Relaxed point defects in Sc2HfHgS6 (Imma)

Each is one defect in a periodic cell, named by the atoms that it adds and removes. Nearby atoms may have rearranged, and its site needn't be the most stable one. Unless it was free, the lattice is the bulk crystal's, which may come from another functional.

One S vacancy (Hf8Hg8S47Sc16, charge +2), relaxed in r2SCAN:
79
Lattice="-7.5551 -7.5829 0 7.5551 -7.5829 0 -3.7776 -3.7914 16.044" pbc="T T T"
S -1.569 -13.269 0.027
S 1.775 -5.687 0.035
S -1.811 -5.688 0.081
S 0.096 -14.944 2.519
Hf -1.961 -13.274 2.467
S 0.096 -11.599 2.52
Hf -1.989 -5.687 2.515
Hf 2.006 -5.689 2.47
S -3.729 -11.524 2.606
S 0.003 -7.379 2.559
S 3.824 -7.439 2.607
S 0.004 -3.998 2.561
S -3.843 -7.408 2.702
S -3.844 -3.969 2.707
Hf -5.572 -5.689 3.034
Hg -7.476 -9.481 3.977
Hg 0.083 -9.478 3.976
S -1.972 -13.275 5.058
S -1.959 -5.689 5.127
S 2.047 -5.689 5.083
Sc -3.754 -11.392 5.218
Sc 3.799 -7.573 5.218
Sc -3.656 -7.621 5.324
Sc -3.655 -3.758 5.329
S -5.44 -9.471 5.426
S -1.987 -9.517 5.418
S 2.113 -9.493 5.436
S 5.565 -9.444 5.418
S -5.482 -5.688 5.387
Hg 0.063 -5.696 6.675
Hg -0.212 -13.261 6.81
S -3.747 -11.252 7.823
S 3.805 -7.698 7.823
S 3.809 -11.219 7.886
S -3.746 -7.745 7.88
Sc -9.423 -9.459 8.027
Sc -5.642 -9.511 8.013
Sc -1.855 -9.494 8.028
Sc 1.922 -9.448 8.025
S -7.551 -11.236 8.166
S 0.043 -11.222 8.198
S -7.524 -7.737 8.186
S 0.019 -7.719 8.18
Hg -3.77 -13.265 9.352
Hg -3.767 -5.696 9.362
S -9.308 -9.476 10.609
S -5.861 -9.485 10.586
S -1.703 -9.479 10.598
S 1.713 -9.474 10.606
Sc -0.029 -15.166 10.783
Sc -7.589 -11.38 10.761
Sc -0.001 -11.388 10.807
Sc -0.003 -7.563 10.79
S -5.803 -13.25 10.893
S -1.776 -13.269 10.908
S 1.751 -13.29 10.899
S -1.779 -5.689 10.91
Hg -3.788 -9.478 11.962
Hg 3.744 -9.478 12.048
S -0.06 -15.059 13.371
S -3.785 -11.551 13.431
S -0.006 -11.551 13.385
S -7.613 -11.484 13.36
S -3.785 -7.406 13.433
S -0.005 -7.406 13.378
S -3.824 -14.958 13.499
Hf -1.836 -13.268 13.521
Hf 1.743 -13.346 13.47
Hf -5.812 -13.196 13.463
Hf -1.833 -5.689 13.519
S -3.826 -4.002 13.496
Sc -4.009 -14.887 16.037
S -2.076 -13.286 15.972
S -5.666 -13.136 15.953
Sc -3.789 -11.31 16.011
Sc -3.788 -7.646 16.013
S -5.662 -5.818 15.957
S -2.075 -5.67 15.97
Sc -4.008 -4.066 16.034

One Hg vacancy (Hf8Hg7S48Sc16, charge -2), relaxed in r2SCAN:
79
Lattice="-7.5551 -7.5829 0 7.5551 -7.5829 0 -3.7776 -3.7914 16.044" pbc="T T T"
S -1.78 -13.266 0.056
S 1.776 -13.272 0.057
S -1.766 -5.684 0.08
S 1.763 -5.687 0.081
S -0.002 -14.977 2.543
Hf -1.972 -13.272 2.467
S -0.004 -11.56 2.54
Hf -5.587 -5.684 2.467
Hf -1.981 -5.686 2.494
Hf 1.979 -5.687 2.494
S -0.001 -7.39 2.596
S -0.002 -3.983 2.597
S -3.777 -11.522 2.664
S -3.783 -7.434 2.664
S 3.777 -7.437 2.665
S -3.781 -3.937 2.665
Hg 0.028 -9.506 4.04
Hg -7.583 -9.45 4.039
S -2.009 -13.272 5.116
S -5.55 -5.687 5.117
S -2.016 -5.688 5.13
S 2.014 -5.689 5.13
Sc -3.776 -11.4 5.257
Sc -3.784 -7.56 5.257
Sc 3.78 -7.572 5.262
Sc -3.784 -3.807 5.263
S -5.492 -9.481 5.431
S -2.067 -9.479 5.429
S 2.066 -9.478 5.471
S 5.487 -9.482 5.472
Hg -0.002 -13.267 6.698
Hg -0.002 -5.684 6.701
S 3.778 -11.251 7.853
S -3.775 -11.247 7.858
S -3.777 -7.708 7.856
S 3.782 -7.702 7.853
Sc -5.658 -9.476 8.031
Sc -1.894 -9.478 8.029
Sc -1.895 -17.061 8.139
Sc 1.901 -9.474 8.137
S -7.553 -11.229 8.179
S 0.004 -11.227 8.177
S -7.554 -7.726 8.175
S 0.001 -7.725 8.177
Hg -3.771 -13.301 9.437
Hg -3.776 -5.655 9.435
S -9.343 -9.479 10.639
S -5.836 -9.478 10.599
S -1.714 -9.477 10.599
S 1.794 -9.476 10.637
Sc -0.079 -15.216 10.805
Sc -7.634 -11.324 10.808
Sc 0.084 -11.323 10.807
Sc 0.083 -7.631 10.806
S 1.732 -13.311 10.893
S -5.823 -13.227 10.89
S -1.726 -13.226 10.895
S -1.728 -5.728 10.891
Hg -3.775 -9.476 12.032
S -3.78 -14.992 13.387
S 0.025 -15.009 13.375
S -7.531 -11.521 13.377
S -0.02 -11.528 13.377
S -0.017 -7.433 13.376
S -3.768 -3.962 13.39
Hf -5.72 -13.34 13.511
Hf -1.84 -13.344 13.518
Hf 1.843 -13.194 13.516
S -3.778 -11.564 13.458
S -3.771 -7.39 13.46
Hf -1.83 -5.614 13.511
Sc -3.777 -15.159 15.936
Sc -3.781 -3.794 15.94
S -5.54 -13.272 15.96
S -2.015 -13.268 15.967
Sc -3.781 -11.393 16.033
Sc -3.775 -7.56 16.035
S -5.539 -5.687 15.965
S -2.013 -5.682 15.96

One Sc vacancy (Hf8Hg8S48Sc15, charge -3), relaxed in r2SCAN:
79
Lattice="-7.5551 -7.5829 0 7.5551 -7.5829 0 -3.7776 -3.7914 16.044" pbc="T T T"
Sc 0.001 -15.137 0.023
S -1.708 -13.255 0.047
Sc 0.014 -11.401 0.016
Sc 0.01 -7.558 0.025
S 1.713 -5.671 0.05
Sc -0.012 -3.821 0.015
S 1.788 -13.278 0.081
S -1.784 -5.7 0.08
S 3.781 -7.41 2.445
Hf -5.59 -5.691 2.533
Hf -1.968 -5.687 2.533
S 0.023 -15.012 2.592
Hf -2.026 -13.346 2.553
S 0.021 -11.564 2.559
S -0.018 -7.423 2.592
Hf 2.037 -5.761 2.554
S -0.018 -3.982 2.557
S -3.773 -11.536 2.656
S -3.777 -7.445 2.672
S -3.778 -3.948 2.653
Hg 0.076 -9.545 4.138
Hg -0.073 -1.98 4.159
S -2.028 -13.285 5.075
S -5.519 -5.691 5.143
S -2.034 -5.689 5.142
S 2.038 -5.704 5.077
Sc -3.772 -11.501 5.246
Sc 3.776 -11.295 5.249
Sc -3.776 -7.566 5.248
S -5.466 -9.489 5.442
S -2.085 -9.487 5.441
S 2.093 -9.463 5.481
S 5.454 -9.453 5.476
Hg -0.091 -13.225 6.574
Hg 0.098 -5.634 6.57
S -3.776 -11.235 7.893
S 3.781 -11.232 7.875
S -3.779 -7.737 7.876
Sc -5.681 -9.491 7.998
Sc -1.872 -9.487 7.997
Sc 1.912 -9.432 7.966
Sc 5.646 -9.432 7.964
S 3.78 -7.783 8.002
S -7.553 -11.247 8.21
S -0.001 -11.244 8.208
S -7.529 -7.686 8.18
S -0.023 -7.685 8.18
Hg -3.773 -13.331 9.325
Hg -3.771 -5.681 9.336
S -9.23 -9.476 10.627
S -5.842 -9.463 10.607
S -1.707 -9.461 10.607
S 1.685 -9.475 10.625
Sc 0 -15.125 10.766
Sc -7.547 -11.387 10.786
Sc 0 -11.385 10.782
Sc 0.009 -7.543 10.766
S -5.789 -13.253 10.931
S 1.771 -13.257 10.911
S -1.757 -13.249 10.924
S -1.763 -5.676 10.919
Hg -3.773 -9.481 12.004
Hg 3.781 -9.462 11.959
S -3.763 -14.962 13.445
S 0.011 -15.009 13.37
S -7.552 -11.519 13.389
S 0.006 -11.505 13.378
S -3.783 -7.377 13.442
S -0.004 -7.434 13.371
S -3.767 -3.975 13.449
Hf -1.789 -13.261 13.55
S -3.781 -11.567 13.456
Hf -5.757 -13.276 13.556
Hf 1.805 -13.252 13.551
Hf -1.801 -5.681 13.558
S -5.535 -13.276 15.964
S -1.999 -13.26 15.956
S -5.547 -5.673 15.954
S -2.014 -5.696 15.964

One Sc vacancy (Hf8Hg8S48Sc15, charge -2, atomic moments summing to 0.7 μB), relaxed in r2SCAN:
79
Lattice="-7.5551 -7.5829 0 7.5551 -7.5829 0 -3.7776 -3.7914 16.044" pbc="T T T"
Sc 0.014 -15.141 0.02
Sc 0.004 -11.396 0.015
Sc 0.004 -7.566 0.022
Sc -0.007 -3.818 0.012
S -1.722 -13.266 0.054
S 1.786 -13.271 0.084
S -1.779 -5.695 0.082
S 1.729 -5.681 0.057
Hf -1.993 -13.325 2.538
S 3.782 -7.408 2.534
Hf -5.583 -5.686 2.53
Hf -1.97 -5.691 2.529
Hf 2.005 -5.74 2.541
S 0.026 -15.005 2.601
S 0.016 -11.565 2.574
S -0.019 -7.421 2.602
S -0.014 -3.986 2.57
S -3.773 -11.541 2.673
S -3.778 -7.446 2.674
S -3.775 -3.941 2.659
Hg 0.098 -9.545 4.15
Hg -0.095 -1.976 4.155
S -2.038 -13.324 5.07
S -5.523 -5.683 5.146
S -2.03 -5.685 5.144
S 2.042 -5.735 5.073
Sc 3.78 -11.296 5.249
Sc -3.78 -7.569 5.248
Sc -3.775 -11.479 5.262
S -5.474 -9.511 5.432
S -2.079 -9.508 5.433
S 2.113 -9.426 5.469
S 5.443 -9.419 5.468
Hg -0.107 -13.229 6.582
Hg 0.109 -5.648 6.579
S -3.776 -11.251 7.888
S 3.782 -11.221 7.867
S 3.781 -7.756 7.929
S -3.78 -7.737 7.863
Sc -1.908 -17 7.971
Sc -5.68 -9.496 8.004
Sc -1.878 -9.491 8.005
Sc 1.916 -9.418 7.969
S -7.559 -11.245 8.19
S 0.003 -11.241 8.187
S -7.521 -7.689 8.175
S -0.03 -7.689 8.174
Hg -3.773 -13.358 9.338
Hg -3.772 -5.676 9.331
S -9.237 -9.472 10.614
S -5.84 -9.471 10.602
S -1.71 -9.468 10.602
S 1.692 -9.473 10.611
Sc 0.005 -15.128 10.772
Sc -7.552 -11.39 10.781
Sc 0.004 -11.387 10.776
Sc 0.006 -7.549 10.771
S -5.791 -13.257 10.927
S -1.755 -13.253 10.925
S 1.776 -13.258 10.91
S -1.768 -5.681 10.913
Hg -3.775 -9.484 12.007
Hg 3.781 -9.46 11.957
S 0.013 -15.007 13.371
S -7.552 -11.52 13.379
S 0.005 -11.504 13.373
S -0.005 -7.436 13.37
S -3.765 -14.965 13.453
S -3.78 -11.565 13.463
S -3.784 -7.381 13.452
S -3.766 -3.97 13.455
Hf -5.757 -13.277 13.552
Hf -1.79 -13.261 13.551
Hf 1.805 -13.249 13.55
Hf -1.801 -5.681 13.551
S -5.538 -13.275 15.968
S -2.005 -13.261 15.966
S -5.541 -5.671 15.963
S -2.012 -5.695 15.965

One Hf vacancy (Hf7Hg8S48Sc16, charge -4), loosely relaxed in r2SCAN:
79
Lattice="-7.5551 -7.5829 0 7.5551 -7.5829 0 -3.7776 -3.7914 16.044" pbc="T T T"
Sc 0.047 -15.041 0.016
Sc 0.05 -11.502 0.017
S -1.839 -13.27 0.083
Sc -0.014 -7.563 0.073
S -1.737 -5.688 0.085
S 1.774 -5.686 0.082
Sc -0.018 -3.809 0.074
S -0.089 -14.98 2.536
Hf -1.874 -13.271 2.52
S -0.09 -11.559 2.535
Hf 2.025 -5.687 2.521
S 0.052 -7.348 2.627
Hf -2.117 -5.69 2.569
S 0.051 -4.028 2.628
S -3.791 -11.512 2.714
S -3.547 -7.59 2.731
S 3.765 -7.448 2.714
S -3.552 -3.793 2.732
Hg -0.044 -9.535 3.898
Hg -0.047 -1.84 3.898
Sc -3.799 -7.563 5.136
S -5.47 -5.691 5.114
Sc -3.802 -3.816 5.137
S -2.027 -13.274 5.203
Sc -3.761 -11.373 5.245
Sc 3.791 -7.591 5.245
S -2.018 -5.689 5.192
S 2.053 -5.689 5.181
S -5.536 -9.503 5.454
S -2.031 -9.498 5.509
S 2.016 -9.46 5.46
S 5.521 -9.465 5.506
Hg 0.163 -13.271 6.567
Hg 0.003 -5.687 6.644
S -3.8 -11.222 7.896
S 3.775 -11.213 7.889
S -3.778 -7.75 7.888
S 3.751 -7.736 7.896
Sc -5.688 -9.456 7.997
Sc -1.896 -9.482 8.026
Sc 1.868 -9.506 8.006
Sc 5.656 -9.479 8.025
S -0.018 -11.257 8.212
S -7.563 -11.24 8.204
S -7.578 -7.707 8.205
S -0.002 -7.718 8.209
Hg -3.792 -5.689 9.319
Hg -3.782 -13.272 9.361
S -9.279 -9.473 10.627
S -5.858 -9.482 10.612
S -1.704 -9.481 10.634
S 1.719 -9.476 10.623
Sc -0.01 -15.141 10.789
Sc -7.577 -11.398 10.797
Sc 0.013 -11.396 10.791
Sc 0.005 -7.559 10.797
S -1.765 -13.255 10.912
S 1.751 -13.289 10.9
S -5.812 -13.25 10.901
S -1.771 -5.702 10.907
Hg -3.792 -9.477 12.021
Hg -3.769 -17.062 12.086
S -0.029 -15.03 13.359
S -3.824 -14.909 13.408
S -7.586 -11.509 13.36
S -0.004 -11.529 13.375
S -0.007 -7.426 13.376
S -3.825 -4.046 13.408
S -3.778 -11.549 13.479
S -3.778 -7.408 13.481
Hf -1.817 -13.274 13.579
Hf 1.792 -13.294 13.58
Hf -5.762 -13.246 13.585
Hf -1.822 -5.681 13.576
S -2.161 -17.064 15.675
S -2.013 -13.267 15.967
S -5.549 -13.247 15.955
S -5.553 -5.712 15.952
S -2.014 -5.69 15.965

One interstitial S atom (Hf8Hg8S49Sc16, charge -2), loosely relaxed in r2SCAN:
81
Lattice="-7.5551 -7.5829 0 7.5551 -7.5829 0 -3.7776 -3.7914 16.044" pbc="T T T"
Sc 0.057 -11.353 0.044
Sc -0.009 -7.488 0.036
S -1.72 -5.582 0.042
Sc 0.019 -3.744 0.021
S 1.735 -13.318 0.067
S 1.783 -5.634 0.082
S -0.357 -14.83 2.426
Hf -2.071 -13.097 2.403
S -3.341 -7.402 2.399
Hf -5.599 -6.058 2.517
Hf 1.935 -5.622 2.532
Hf -1.955 -5.456 2.534
S 0.036 -11.627 2.597
S 0.026 -7.308 2.609
S 0.047 -3.904 2.588
S 3.739 -7.364 2.65
S -3.907 -3.978 2.687
S -3.868 -11.425 2.762
S -5.399 -8.487 3.139
Hg -0.017 -9.477 3.902
Hg -7.555 -9.288 4.165
Sc -3.895 -7.773 5.042
S -2.037 -13.285 5.117
S -5.534 -5.736 5.136
S -2.083 -5.724 5.13
Sc 3.768 -7.577 5.206
S 2.001 -5.724 5.184
Sc -3.836 -3.852 5.238
Sc -3.792 -11.44 5.391
S -2.046 -9.536 5.433
S 2.039 -9.483 5.436
S 5.479 -9.517 5.447
S -5.48 -9.678 5.815
Hg -0.027 -13.335 6.644
Hg -0.09 -5.657 6.645
S -3.756 -7.747 7.831
S 3.781 -11.238 7.873
S 3.793 -7.755 7.856
S -3.695 -11.277 8.01
Sc -9.419 -9.504 8.028
Sc -1.859 -9.468 8.001
Sc 1.889 -9.49 7.998
S 0.019 -11.262 8.175
Sc -5.592 -9.51 8.214
S -7.534 -7.741 8.232
S 0.019 -7.707 8.19
S -7.548 -11.268 8.26
Hg -3.753 -5.754 9.307
Hg -3.761 -13.359 9.398
S -9.27 -9.474 10.62
S -1.686 -9.473 10.607
S 1.714 -9.468 10.598
Sc -0.009 -15.134 10.823
Sc -7.564 -11.401 10.833
Sc 0.019 -11.403 10.776
S -5.861 -9.479 10.767
Sc 0.005 -7.548 10.798
S 1.771 -13.279 10.901
S -1.764 -5.681 10.92
S -5.786 -13.268 10.954
S -1.748 -13.261 10.954
Hg -3.788 -16.994 12.017
Hg -3.709 -9.464 12.048
S -0.002 -15 13.406
S -7.548 -11.5 13.412
S 0.019 -11.488 13.364
S -0.005 -7.409 13.394
S -3.802 -3.963 13.402
S -3.754 -14.933 13.482
Hf 1.803 -13.259 13.537
S -3.767 -11.551 13.482
S -3.764 -7.358 13.458
Hf -5.755 -13.249 13.589
Hf -1.779 -13.23 13.584
Hf -1.806 -5.653 13.553
S -5.586 -5.661 15.944
S -2.067 -5.595 15.935
S -5.625 -16.878 16.003
S -5.507 -13.229 15.993
S -1.994 -13.218 15.995
Sc 3.641 -11.265 15.987

One interstitial Hg atom (Hf8Hg9S48Sc16, charge +2), loosely relaxed in r2SCAN:
81
Lattice="-7.5551 -7.5829 0 7.5551 -7.5829 0 -3.7776 -3.7914 16.044" pbc="T T T"
S -1.788 -13.316 0.084
S 1.783 -13.233 0.086
S 1.783 -5.739 0.086
S -1.786 -5.645 0.083
Hg 3.776 -9.474 1.179
Hf -1.935 -13.217 2.517
Hf -5.623 -5.746 2.518
Hf -1.938 -5.746 2.517
Hf 1.931 -5.633 2.519
S -0.016 -14.991 2.579
S 0.013 -11.555 2.58
S 0.012 -7.408 2.579
S -0.016 -3.973 2.58
S -3.78 -11.53 2.663
S -3.78 -7.434 2.661
S 3.776 -7.419 2.736
S -3.78 -3.962 2.731
Hg -7.549 -9.484 4.093
Hg -0.007 -9.478 4.095
S -2.012 -13.273 5.132
S -5.545 -5.689 5.133
S -2.013 -5.688 5.13
S 2.01 -5.693 5.133
Sc -3.781 -11.402 5.261
Sc -3.779 -7.562 5.258
S -5.479 -9.482 5.438
S -2.08 -9.483 5.437
S 2.077 -9.48 5.45
S 5.477 -9.483 5.45
Sc 3.78 -7.558 5.365
Sc -3.781 -3.822 5.359
Hg -0.002 -13.271 6.69
Hg -0.004 -5.691 6.694
S -3.772 -11.235 7.854
S 3.777 -11.231 7.909
S -3.782 -7.727 7.852
S 3.783 -7.732 7.912
Sc -9.428 -9.486 8.041
Sc -5.668 -9.488 8.024
Sc -1.886 -9.474 8.024
Sc 1.879 -9.476 8.04
S -7.551 -11.243 8.189
S -0.002 -11.237 8.183
S -7.549 -7.724 8.182
S -0.001 -7.721 8.188
Hg -3.833 -13.242 9.355
Hg -3.715 -5.722 9.354
S -9.259 -9.478 10.615
S -5.836 -9.479 10.603
S -1.714 -9.479 10.604
S 1.711 -9.479 10.613
Sc -7.548 -11.389 10.799
Sc 0 -11.372 10.769
Sc -7.547 -7.584 10.767
Sc -0.001 -7.568 10.797
S -5.795 -13.274 10.925
S -1.763 -13.272 10.868
S 1.769 -13.268 10.867
S -1.755 -5.685 10.926
Hg -3.776 -9.484 12.008
Hg 3.779 -9.478 12.004
S 0.004 -15.004 13.38
Hf -1.803 -13.273 13.397
Hf 1.809 -13.273 13.396
S -7.551 -11.507 13.387
S 0.003 -11.542 13.381
S 0 -7.453 13.386
S -3.785 -14.973 13.453
Hf -5.78 -13.274 13.534
S -3.785 -11.574 13.452
S -3.764 -7.39 13.453
Hf -1.773 -5.687 13.536
S -3.767 -3.99 13.45
S -2.114 -13.272 15.92
S -5.442 -5.695 15.92
Sc -3.859 -15.22 16.026
S -5.549 -13.276 15.97
Sc -11.255 -11.328 16.024
Sc -3.865 -11.328 16.025
Sc -3.692 -7.638 16.026
S -2.006 -5.689 15.973

One interstitial Sc atom (Hf8Hg8S48Sc17, charge +3), relaxed in r2SCAN:
81
Lattice="-7.5551 -7.5829 0 7.5551 -7.5829 0 -3.7776 -3.7914 16.044" pbc="T T T"
S -1.734 -13.247 0.049
Sc -0.013 -11.368 0.002
Sc -3.791 -7.584 0
Sc 0.058 -7.577 0
Sc 7.491 -7.588 0
S 1.73 -5.657 0.049
S -5.69 -5.768 0.09
S -1.88 -5.764 0.09
Hf -2.002 -13.278 2.505
Hf 1.99 -5.692 2.504
S 0 -14.962 2.579
Hf 1.924 -13.205 2.618
S -3.783 -11.519 2.641
S -0.007 -11.546 2.563
S -3.783 -7.447 2.598
S -0.012 -7.376 2.579
S 3.769 -7.444 2.632
Hf -1.943 -5.622 2.618
S -0.007 -3.962 2.56
S -3.785 -3.939 2.676
Hg -7.577 -9.439 4.062
Hg 0.013 -9.432 4.063
S -2.011 -13.276 5.102
S -5.544 -5.725 5.148
S -2.022 -5.724 5.149
S 2 -5.691 5.102
Sc -3.783 -11.404 5.247
Sc 3.772 -7.575 5.244
Sc -3.784 -7.611 5.336
Sc -3.784 -3.819 5.281
S -5.498 -9.49 5.43
S -2.07 -9.493 5.425
S 2.069 -9.496 5.436
S 5.477 -9.494 5.438
Hg -0.06 -13.276 6.707
Hg 0.044 -5.707 6.695
S -3.787 -11.239 7.851
S 3.783 -11.232 7.863
S -3.772 -7.727 7.88
S 3.767 -7.711 7.852
Sc -1.897 -17.037 8.023
Sc -5.669 -9.48 8.022
Sc -1.886 -9.503 8.02
Sc 1.887 -9.479 8.022
S -7.567 -11.232 8.164
S 0.006 -11.246 8.192
S -7.551 -7.719 8.194
S -0.01 -7.726 8.181
Hg -3.723 -13.264 9.338
Hg -3.829 -5.67 9.348
S -9.269 -9.465 10.619
S -5.841 -9.468 10.614
S -1.704 -9.463 10.605
S 1.704 -9.462 10.607
Sc -7.556 -11.348 10.706
Sc -0.001 -15.137 10.798
Sc 0 -11.383 10.8
Sc 0.002 -7.556 10.763
S -1.772 -13.264 10.943
S 1.771 -13.268 10.943
S -5.794 -13.233 10.893
S -1.762 -5.652 10.897
Hg -3.761 -9.524 11.979
Hg 3.76 -9.525 11.983
S -0.001 -15.024 13.404
Hf -5.709 -13.336 13.422
S -7.556 -11.514 13.447
S 0 -11.513 13.412
S -0.001 -7.436 13.367
Hf -1.846 -5.754 13.426
S -3.777 -14.996 13.484
Hf -1.782 -13.265 13.54
Hf 1.78 -13.266 13.542
S -3.785 -11.58 13.465
S -3.78 -7.414 13.481
S -3.775 -3.999 13.464
S -2.052 -13.297 15.996
S -9.462 -13.198 15.956
S -5.65 -13.192 15.952
Sc -3.783 -7.585 16.042
S -5.513 -5.719 15.996

One interstitial Hf atom (Hf9Hg8S48Sc16, charge +4), relaxed in r2SCAN:
81
Lattice="-7.5551 -7.5829 0 7.5551 -7.5829 0 -3.7776 -3.7914 16.044" pbc="T T T"
Sc -0.019 -11.378 0.015
Hf -3.811 -7.592 0.016
Sc 0.039 -7.579 0.014
Sc 7.465 -7.58 0.016
Sc -0.063 -3.816 0.013
S -1.739 -13.239 0.057
S -5.658 -5.79 0.087
S -1.95 -5.789 0.086
S 1.683 -5.652 0.056
Hf -2.029 -13.277 2.52
Hf 1.971 -5.688 2.517
S -0.016 -14.959 2.587
S -0.012 -11.552 2.572
S -3.804 -7.485 2.573
S -0.038 -7.375 2.586
S 3.747 -7.442 2.632
S -0.046 -3.965 2.572
Hf 1.905 -13.204 2.662
S -3.804 -11.516 2.651
Hf -1.959 -5.623 2.666
S -3.805 -3.948 2.711
Hg -7.598 -9.412 4.094
Hg -0.006 -9.419 4.087
S -2.031 -13.281 5.107
S 1.981 -5.693 5.106
Sc 3.75 -7.581 5.245
S -5.564 -5.737 5.164
S -2.041 -5.734 5.167
Sc -3.801 -11.408 5.26
Sc -3.804 -3.818 5.32
S -5.514 -9.495 5.442
S -2.091 -9.498 5.438
S 2.049 -9.501 5.449
Sc -3.803 -7.623 5.377
S 5.453 -9.497 5.451
Hg -0.107 -13.271 6.733
Hg 0.056 -5.708 6.721
S -3.813 -11.244 7.862
S 3.765 -11.226 7.892
S -3.791 -7.731 7.902
S 3.737 -7.706 7.853
Sc -1.922 -17.02 8.036
Sc -5.693 -9.482 8.036
Sc -1.908 -9.516 8.035
Sc 1.863 -9.48 8.034
S -7.597 -11.225 8.177
S -0.012 -11.25 8.218
S -7.568 -7.713 8.212
S -0.037 -7.73 8.187
Hg -3.721 -13.271 9.341
Hg -3.872 -5.664 9.362
S -9.292 -9.456 10.635
S -5.869 -9.461 10.631
S -1.725 -9.457 10.621
S 1.68 -9.454 10.621
Sc -7.582 -11.332 10.704
Sc -0.025 -15.129 10.815
Sc -0.021 -11.372 10.826
Sc -0.022 -7.554 10.762
S -5.819 -13.218 10.913
S -1.783 -5.639 10.92
S -1.796 -13.255 10.966
S 1.746 -13.26 10.967
Hg -3.783 -9.53 11.981
Hg 3.734 -9.531 11.986
S -0.027 -15.014 13.423
Hf -5.732 -13.333 13.416
S -0.026 -11.504 13.439
S -0.024 -7.425 13.371
Hf -1.873 -5.753 13.426
S -3.814 -14.985 13.504
S -3.816 -11.574 13.488
S -7.583 -11.472 13.503
S -3.794 -7.403 13.503
S -3.79 -3.994 13.49
Hf -1.804 -13.254 13.554
Hf 1.749 -13.254 13.556
S -2.091 -13.294 16.017
S -9.438 -13.16 15.996
S -5.723 -13.159 15.992
S -5.518 -5.709 16.017

S in place of one Hg atom (Hf8Hg7S49Sc16, charge +2), loosely relaxed in r2SCAN:
80
Lattice="-7.5551 -7.5829 0 7.5551 -7.5829 0 -3.7776 -3.7914 16.044" pbc="T T T"
Sc 0.004 -11.416 0.009
Sc 0.006 -7.574 0.013
Sc 7.545 -7.582 0.009
Sc -0.017 -3.823 0.012
S -1.772 -13.275 0.068
S 1.767 -13.292 0.073
S -1.777 -5.713 0.07
S 1.766 -5.688 0.068
Hf -1.984 -13.26 2.498
Hf -5.568 -5.719 2.503
Hf -1.99 -5.722 2.503
Hf 1.982 -5.676 2.5
S -0.012 -14.976 2.584
S 0.011 -11.584 2.577
S 0.008 -7.396 2.585
S 3.775 -7.428 2.636
S -3.778 -3.963 2.639
S -0.016 -4.003 2.585
S -3.779 -11.507 2.677
S -3.779 -7.476 2.686
Hg -7.484 -9.491 3.992
Hg -0.064 -9.491 3.997
S -2.004 -13.256 5.142
S -5.546 -5.697 5.148
S -2.008 -5.702 5.146
S 2.007 -5.677 5.142
Sc 3.782 -7.543 5.189
Sc -3.775 -3.832 5.194
Sc -3.778 -11.388 5.257
Sc -3.781 -7.573 5.263
S 2.072 -9.477 5.353
S 5.489 -9.478 5.354
S -5.504 -9.482 5.495
S -2.054 -9.481 5.49
Hg 0.001 -13.256 6.707
Hg 0 -5.669 6.705
S 3.781 -11.235 7.811
Sc 1.932 -9.463 7.845
Sc 5.634 -9.466 7.846
S 3.784 -7.695 7.802
S -3.774 -11.203 7.893
S -3.777 -7.742 7.896
Sc -5.696 -9.475 8.067
Sc -1.852 -9.469 8.063
S -7.613 -7.728 8.247
S -7.623 -11.213 8.265
S 0.075 -11.208 8.261
S 0.067 -7.726 8.251
Hg -3.788 -13.247 9.313
Hg -3.783 -5.685 9.307
S -2.044 -17.027 10.582
S 2.073 -9.437 10.589
S -5.916 -9.472 10.662
S -1.635 -9.471 10.658
Sc 0.045 -15.066 10.837
Sc -0.043 -11.464 10.849
Sc -0.059 -7.468 10.839
S -5.79 -13.26 10.912
S -1.776 -13.268 10.908
S 1.778 -13.25 10.916
Sc -7.531 -11.448 10.858
S -1.789 -5.662 10.922
S 3.782 -9.432 11.721
Hg -3.772 -9.49 12.052
S -0.006 -15.034 13.377
S -3.778 -14.912 13.426
S -7.569 -11.506 13.399
S 0.01 -11.503 13.387
S 0.002 -7.446 13.377
S -3.776 -11.579 13.451
S -3.782 -7.394 13.452
S -3.782 -4.056 13.458
Hf -5.768 -13.26 13.57
Hf -1.789 -13.262 13.568
Hf 1.808 -13.276 13.585
Hf -1.818 -5.692 13.594
S -5.537 -13.298 15.972
S -2.007 -13.298 15.969
S -5.561 -5.694 15.989
S -2.013 -5.699 15.997
